Relaxed surfaces of Nb3MgAl5Ga6O24 (Cm)

Miller indices refer to the conventional cell with roughly a = 12.1 Å, b = 9.0 Å, c = 9.6 Å, beta = 125.0°. A slab's termination, or an adsorbate's site, needn't be the most stable one. Unless it was free, the lattice is the bulk crystal's, which may come from another functional.

A (20-1) slab (10 Al, 12 Ga, 2 Mg, 6 Nb and 48 O atoms), relaxed in r2SCAN with the first 35 atoms held:
78
Lattice="8.9802 0 0 -4.4901 7.8951 0 0 0 27.3896" pbc="T T F"
O -2.85 5.682 11.323
O 2.85 5.682 11.323
O 2.888 3.091 11.609
O 6.093 3.091 11.609
Al -1.489 4.451 11.577
Al 1.489 4.451 11.577
Mg 4.49 4.461 11.57
O 0 3.149 11.685
O 3.038 0.128 11.9
O 5.942 0.128 11.9
O 0 0.195 12.04
Ga 2.973 1.708 12.848
Ga 6.007 1.708 12.848
Ga 0 1.772 12.966
O -1.46 4.728 13.444
O 1.46 4.728 13.444
O 4.49 4.788 13.51
O 4.49 1.864 13.848
O 1.525 1.857 13.946
O 7.456 1.857 13.946
Al 0 4.819 14.412
Ga 2.975 4.928 14.466
Ga 6.005 4.928 14.466
O 0 6.348 15.282
O -3.035 6.521 15.409
O 3.035 6.521 15.409
O 0 3.471 15.586
O 2.959 3.517 15.718
O 6.021 3.517 15.718
Ga 4.49 2.14 15.758
Al 1.494 2.171 15.795
Al 7.486 2.171 15.795
O 2.95 0.969 16.015
O 6.03 0.969 16.015
O 0 1.027 16.057
O 0 5.058 7.391
O 3.032 5.071 7.423
O 5.949 5.071 7.423
Ga -1.513 5.298 8.241
Ga 1.513 5.298 8.241
Al 4.49 5.192 8.262
O 4.49 6.714 9.267
O -1.44 6.896 9.364
O 1.44 6.896 9.364
O 4.49 3.819 9.518
O -1.527 3.889 9.65
O 1.527 3.889 9.65
O 1.551 1.41 9.78
O 7.429 1.41 9.78
Ga 0 2.608 9.797
Al 3.01 2.624 9.846
Al 5.97 2.624 9.846
O 4.49 1.448 9.872
Nb -3.137 7.414 10.626
Nb 0 7.402 10.558
Nb 3.137 7.414 10.626
O 0 5.579 11.303
Nb -1.352 7.006 16.727
Nb 1.352 7.006 16.727
Nb 4.49 7.1 16.786
Al 3.017 3.994 17.486
Al 5.963 3.994 17.486
O 4.49 5.173 17.478
O -1.662 5.253 17.54
O 1.662 5.253 17.54
O 1.637 2.717 17.642
O 7.343 2.717 17.642
Mg 0 3.967 17.662
O 4.49 2.782 17.761
O -3.046 7.652 17.952
O 3.046 7.652 17.952
O 0 7.717 18.058
Ga 1.526 1.372 19.03
Ga 7.454 1.372 19.03
Ga 4.49 1.364 19.18
O 0 1.804 19.793
O 2.964 1.514 20.029
O 6.017 1.514 20.029

A (010) slab (15 Al, 18 Ga, 3 Mg, 9 Nb and 72 O atoms), relaxed in r2SCAN:
117
Lattice="9.6117 0 0 -2.6527 9.9454 0 0 0 30.0418" pbc="T T F"
O 8.532 1.609 7.524
O -1.703 8.521 7.498
Nb 9.571 0.098 7.904
Ga 1.404 9.742 8.799
O 7.325 6.233 8.926
Ga 3.79 9.837 8.91
Al -1.118 7.506 9.018
O 0.57 8.175 8.991
O 6.369 1.742 9.09
Al 8.023 2.585 9.099
O -0.442 3.851 9.094
O 5.618 9.311 9.079
O 1.037 0.731 9.224
O 3.887 1.013 10.321
Ga 6.626 5.459 10.349
Al 0.283 4.592 10.436
O 3.159 8.864 10.422
O 8.547 1.64 10.622
Ga 5.371 2.295 10.64
O 6.873 3.584 10.62
O 2.067 4.49 10.587
O 4.77 5.534 10.578
Mg 1.622 7.475 10.599
O -1.67 8.348 10.579
O -0.027 6.331 10.655
Nb 0.016 0.05 10.855
Nb 3.444 4.975 11.727
Ga 3.158 0.382 11.915
O 4.416 3.208 12.026
O -0.331 3.88 11.988
O 7.254 6.119 12.007
Al -0.898 7.267 12.022
Ga 3.832 9.455 12.01
O 1.315 0.702 12.082
O 6.264 1.392 12.112
Al 7.864 2.697 12.054
O 0.678 8.488 12.125
O 5.673 9.215 12.071
O 2.56 6.643 12.17
O 8.671 1.635 13.387
O 6.803 3.491 13.435
O 3.853 1.079 13.473
Al 5.235 2.344 13.542
O 2.307 4.312 13.53
Ga 0.468 4.557 13.481
Ga 6.496 5.341 13.457
O 4.661 5.525 13.546
O 0.107 6.423 13.502
Al 1.715 7.568 13.534
O -1.688 8.267 13.475
O 3.097 8.851 13.573
Nb 9.585 0.006 13.701
Ga 3.176 0.387 15.021
O 1.352 0.68 15.021
O 6.14 1.37 15.021
Mg 7.859 2.641 15.021
O 4.503 3.236 15.021
O -0.231 3.91 15.021
Nb 3.468 4.949 15.021
O 7.224 6.005 15.021
O 2.423 6.629 15.021
Ga -0.93 7.276 15.021
O 0.759 8.478 15.021
O 5.529 9.275 15.021
Al 3.778 9.565 15.021
Nb 9.585 0.006 16.341
Al 5.235 2.344 16.5
O 2.307 4.312 16.512
O 4.661 5.525 16.496
O 0.107 6.423 16.54
Al 1.715 7.568 16.508
O 3.097 8.851 16.469
O 3.853 1.079 16.569
O 6.803 3.491 16.607
Ga 0.468 4.557 16.561
Ga 6.496 5.341 16.585
O -1.688 8.267 16.567
O 8.671 1.635 16.655
O 6.264 1.392 17.93
O 2.56 6.643 17.872
O 0.678 8.488 17.916
O 1.315 0.702 17.96
Al 7.864 2.697 17.988
O 4.416 3.208 18.016
O 7.254 6.119 18.035
Al -0.898 7.267 18.02
O 5.673 9.215 17.97
Ga 3.832 9.455 18.032
Ga 3.158 0.382 18.127
O -0.331 3.88 18.054
Nb 3.444 4.975 18.315
Nb 0.016 0.05 19.187
O 8.547 1.64 19.419
Ga 5.371 2.295 19.402
O 6.873 3.584 19.422
O -0.027 6.331 19.387
Mg 1.622 7.475 19.443
O 2.067 4.49 19.455
O 4.77 5.534 19.464
O -1.67 8.348 19.462
Al 0.283 4.592 19.606
O 3.159 8.864 19.619
O 3.887 1.013 19.721
Ga 6.626 5.459 19.693
O 1.037 0.731 20.817
Al 8.023 2.585 20.943
O -0.442 3.851 20.948
O 6.369 1.742 20.951
Al -1.118 7.506 21.024
O 5.618 9.311 20.962
O 7.325 6.233 21.116
O 0.57 8.175 21.051
Ga 3.79 9.837 21.131
Ga 1.404 9.742 21.242
Nb 9.571 0.098 22.138
O 8.532 1.609 22.518
O -1.703 8.521 22.544

A (40-3) slab (20 Al, 24 Ga, 4 Mg, 12 Nb and 96 O atoms), relaxed in r2SCAN with the first 66 atoms held:
156
Lattice="8.9802 0 0 -4.4901 17.3126 0 0 0 26.1559" pbc="T T F"
O 2.888 10.358 11.092
O 6.093 10.358 11.092
O 0 10.386 11.184
Al -1.489 11.643 11.538
Al 1.489 11.643 11.538
Mg 4.49 11.655 11.535
Al 4.49 3.599 11.562
Ga 1.515 3.683 11.65
Ga 7.465 3.683 11.65
O 0 12.824 11.675
O -2.85 12.885 11.73
O 2.85 12.885 11.73
Nb -3.141 14.763 11.708
Nb 0 14.8 11.709
Nb 3.141 14.763 11.708
O -2.95 16.745 11.718
O 2.95 16.745 11.718
Ga 2.973 8.629 11.769
Ga 6.007 8.629 11.769
O 0 16.784 11.777
Ga 0 0.619 11.886
Al 2.996 0.636 11.931
Al 5.984 0.636 11.931
Ga 0 8.647 11.902
O 4.49 1.927 12.19
O 1.531 1.924 12.33
O 7.449 1.924 12.33
O 4.49 8.426 12.761
O 4.49 4.728 12.912
O -1.525 8.385 12.85
O 1.525 8.385 12.85
O 1.455 4.845 13.091
O 7.526 4.845 13.091
O -1.452 14.877 13.09
O 1.452 14.877 13.09
O 4.49 14.891 13.244
O -1.46 11.25 13.384
O 1.46 11.25 13.384
O 4.49 11.283 13.467
O 2.888 0.442 13.853
O 6.093 0.442 13.853
O 0 0.47 13.945
Al 1.489 1.727 14.298
Mg 4.49 1.739 14.295
Al 7.491 1.727 14.298
Al 0 10.996 14.323
O 0 2.908 14.436
Ga 2.975 11.08 14.411
Ga 6.005 11.08 14.411
O 2.85 2.969 14.491
O 6.13 2.969 14.491
Nb 3.141 4.847 14.469
Nb 5.839 4.847 14.469
Nb 0 4.884 14.469
O 2.95 6.829 14.479
O 6.03 6.829 14.479
O 0 6.868 14.538
Ga -1.517 16.026 14.53
Ga 1.517 16.026 14.53
Ga 4.49 8.016 14.646
Al -1.494 8.032 14.692
Al 1.494 8.032 14.692
Ga 4.49 16.044 14.663
O 0 9.324 14.951
O 2.959 9.32 15.091
O 6.021 9.32 15.091
O 0 7.47 7.631
O 2.998 7.589 7.581
O 5.983 7.589 7.581
O 0 13.646 7.863
O -3.023 13.735 7.893
O 3.023 13.735 7.893
O 1.644 3.124 8.364
O 7.337 3.124 8.364
O 4.49 3.184 8.516
Ga 4.49 1.107 8.642
Mg 0 4.29 8.726
Nb 4.49 7.509 8.704
O -1.559 9.55 8.732
O 1.559 9.55 8.732
Al 4.49 13.573 8.719
O 1.691 5.574 8.786
O 4.49 5.572 8.824
O 7.29 5.574 8.786
Nb -1.509 7.471 8.775
Nb 1.509 7.471 8.775
Ga -1.508 13.683 8.771
Ga 1.508 13.683 8.771
Al 3.057 4.239 8.88
Al 5.923 4.239 8.88
O 4.49 9.538 8.876
Ga 1.613 1.549 9.195
Ga 7.367 1.549 9.195
Ga 0 10.626 9.209
Al 3.005 10.635 9.278
Al 5.976 10.635 9.278
O 4.49 11.847 9.416
O -1.532 11.847 9.576
O 1.532 11.847 9.576
O 0 0.991 9.856
O 3.027 1.044 10.113
O 5.953 1.044 10.113
O 2.984 7.618 10.224
O 5.996 7.618 10.224
O 4.49 14.642 10.177
O 0 7.68 10.252
O -1.443 14.749 10.353
O 1.443 14.749 10.353
O 0 3.882 10.673
O 3.021 3.991 10.685
O 5.959 3.991 10.685
O 0 15.581 15.466
O -2.975 15.697 15.577
O 2.975 15.697 15.577
O 1.437 4.973 15.834
O 7.544 4.973 15.834
O 0 11.926 15.916
O 4.49 4.984 15.986
O -2.987 12.106 15.962
O 2.987 12.106 15.962
O 4.49 1.005 16.085
O 1.504 1.322 16.25
O 7.477 1.322 16.25
O -1.652 7.845 16.583
O 1.652 7.845 16.583
O 4.49 7.863 16.743
Al 0 0.808 16.895
Al 3.024 9.061 16.914
Al 5.956 9.061 16.914
Mg 0 8.939 17.102
Ga 3.14 1.046 17.339
Ga 5.84 1.046 17.339
O 4.49 10.184 17.344
Ga 0 15.407 17.346
Ga -1.523 6.084 17.375
Ga 1.523 6.084 17.375
Nb -1.5 12.109 17.412
Nb 1.5 12.109 17.412
O -1.567 14.111 17.408
O 1.567 14.111 17.408
O 4.49 14.221 17.44
Al -2.978 15.394 17.355
Al 2.978 15.394 17.355
O -1.677 10.172 17.491
O 1.677 10.172 17.491
Nb 4.49 12.205 17.473
Ga 4.49 6.007 17.568
O 4.49 16.599 17.701
O -1.563 16.513 17.806
O 1.563 16.513 17.806
O 0 6.319 18.253
O 2.948 5.884 18.403
O 6.033 5.884 18.403
O 0 12.136 18.561
O -3.012 12.198 18.601
O 3.012 12.198 18.601

A (10-1) slab (15 Al, 18 Ga, 3 Mg, 9 Nb and 72 O atoms), relaxed in r2SCAN with the first 39 atoms held:
117
Lattice="8.9802 0 0 0 10.2931 0 0 0 27.6406" pbc="T T F"
O 1.602 2.281 12.034
O 7.378 2.281 12.034
O 4.49 2.283 12.129
Ga 1.517 0.433 12.222
Ga 7.464 0.433 12.222
O 0 6.662 12.276
Ga 4.49 0.415 12.355
O 3.035 6.727 12.481
O 5.945 6.727 12.481
Mg 0 3.411 12.807
Al 3.001 3.399 12.807
Al 5.979 3.399 12.807
O 0 10.265 13.122
O 2.965 10.201 13.198
O 6.015 10.201 13.198
O 1.64 4.544 13.326
O 4.49 4.5 13.257
O 7.34 4.544 13.326
Nb 1.349 6.359 13.808
Nb 4.49 6.394 13.819
Nb 7.631 6.359 13.808
O 1.54 8.266 14.349
O 7.441 8.266 14.349
O 4.49 8.288 14.417
O 3.03 2.525 14.48
O 5.95 2.525 14.48
O 0 2.535 14.569
Ga 0 9.364 14.829
Al 2.996 9.368 14.878
Al 5.984 9.368 14.878
O 3.038 6.098 15.17
O 5.942 6.098 15.17
Al 4.49 2.029 15.317
O 0 6.07 15.322
Ga 1.515 2.086 15.424
Ga 7.465 2.086 15.424
O 4.49 0.249 15.474
O 1.531 0.208 15.607
O 7.449 0.208 15.607
Ga 0 4.291 7.134
O 2.842 6.254 7.447
O 6.138 6.254 7.447
O 0 6.258 7.631
Ga 2.874 4.537 7.874
Ga 6.106 4.537 7.874
O 4.49 0.32 8.007
O 1.493 0.472 8.003
O 7.487 0.472 8.003
Mg 4.49 7.307 8.102
O 4.49 3.812 8.322
Al 1.429 7.207 8.264
Al 7.551 7.207 8.264
O 2.796 8.469 8.526
O 6.184 8.469 8.526
O 1.438 3.799 8.577
O 7.542 3.799 8.577
O 0 8.462 8.564
Nb 0 0.07 9.058
Nb 2.981 10.284 9.117
Nb 5.999 10.284 9.117
O 2.952 1.9 9.753
O 6.028 1.9 9.753
O 0 1.87 9.886
O 4.49 6.442 9.896
O 1.475 6.478 9.942
O 7.505 6.478 9.942
Ga 4.49 2.935 10.176
Al 1.464 2.98 10.223
Al 7.517 2.98 10.223
O 1.509 9.972 10.533
O 7.471 9.972 10.533
O 4.49 10.024 10.578
Al 0 5.897 10.678
Ga 2.998 5.992 10.805
Ga 5.983 5.992 10.805
O 0 4.148 10.885
O 2.984 4.127 10.958
O 5.997 4.127 10.958
O 2.861 8.663 16.659
O 6.12 8.663 16.659
Ga 3.001 6.838 16.847
Ga 5.979 6.838 16.847
Ga 0 6.791 16.942
O 0 8.654 16.891
O 4.49 2.666 17.042
O 1.486 2.826 17.143
O 7.494 2.826 17.143
Mg 4.49 9.802 17.423
Al 1.508 9.79 17.474
Al 7.472 9.79 17.474
O 4.49 6.163 17.644
O 1.523 6.28 17.771
O 7.457 6.28 17.771
O 0 0.576 17.906
O 2.862 0.613 17.937
O 6.118 0.613 17.937
Nb 2.993 2.421 18.522
Nb 5.987 2.421 18.522
Nb 0 2.448 18.595
O 4.49 8.626 18.942
O 2.927 4.329 19.133
O 6.053 4.329 19.133
O 0 4.389 19.198
O 1.528 8.952 19.259
O 7.452 8.952 19.259
Al 1.508 5.538 19.416
Al 7.473 5.538 19.416
Ga 4.49 5.553 19.438
O 4.49 2.112 19.645
Al 0 8.272 19.64
O 1.487 2.113 19.685
O 7.493 2.113 19.685
O 0 6.611 20.062
O 2.92 6.504 20.177
O 6.06 6.504 20.177
Ga 3.163 8.387 20.206
Ga 5.817 8.387 20.206
